Relaxed point defects in Zr7Ba2O16 (P-31c)

Each is one defect in a periodic cell, named by the atoms that it adds and removes. Nearby atoms may have rearranged, and its site needn't be the most stable one. Unless it was free, the lattice is the bulk crystal's, which may come from another functional.

One interstitial He atom (Ba4HeO32Zr14), relaxed in r2SCAN with the lattice free:
51
Lattice="6.4895 -0.0012 -0.0025 -9.7332 -5.6213 0.0012 12.986 -0.0107 -18.1312" pbc="T T T"
O 8.888 -3.48 -17.341
O 11.573 -1.783 -17.343
O 15.249 -0.308 -17.342
Zr 7.682 -5.408 -16.771
Zr 10.944 -3.918 -16.771
Zr 13.839 -1.867 -16.771
O 3.252 -5.603 -16.281
O 6.496 -3.732 -16.304
O 10.622 -3.345 -14.83
O 8.009 -1.875 -14.828
O 10.589 -0.349 -14.828
Ba 3.251 -5.606 -13.608
Ba 6.495 -3.73 -13.609
Zr 9.742 -1.857 -13.607
O 8.859 -3.348 -12.394
O 11.468 -1.879 -12.389
O 8.892 -0.348 -12.391
O 3.251 -5.608 -10.94
O 6.498 -3.732 -10.916
Zr -1.181 -5.404 -10.448
Zr 2.051 -3.921 -10.45
Zr 5.643 -1.871 -10.439
O 4.103 -3.488 -9.878
O 7.914 -1.783 -9.881
O 10.724 -0.304 -9.871
O -0.974 -5.283 -8.284
O 1.839 -3.799 -8.286
O 5.656 -2.125 -8.29
Zr 4.102 -3.732 -7.711
Zr 7.708 -1.671 -7.715
Zr 10.912 -0.168 -7.718
O 3.258 -1.857 -7.251
O -3.244 -5.607 -7.235
He 5.267 -1.587 -5.975
O 0.821 -5.187 -5.78
O -1.745 -3.755 -5.756
O 0.923 -2.246 -5.762
Ba -3.236 -5.56 -4.523
Zr 0.003 -3.726 -4.544
Ba 3.214 -1.837 -4.526
O -0.843 -5.224 -3.311
O 1.724 -3.703 -3.313
O -0.89 -2.216 -3.331
O -3.243 -5.592 -1.861
O 3.241 -1.847 -1.841
Zr -4.103 -3.709 -1.366
Zr -1.202 -1.658 -1.383
Zr 2.06 -0.171 -1.366
O -5.509 -5.271 -0.802
O -1.832 -3.793 -0.803
O 0.85 -2.097 -0.804
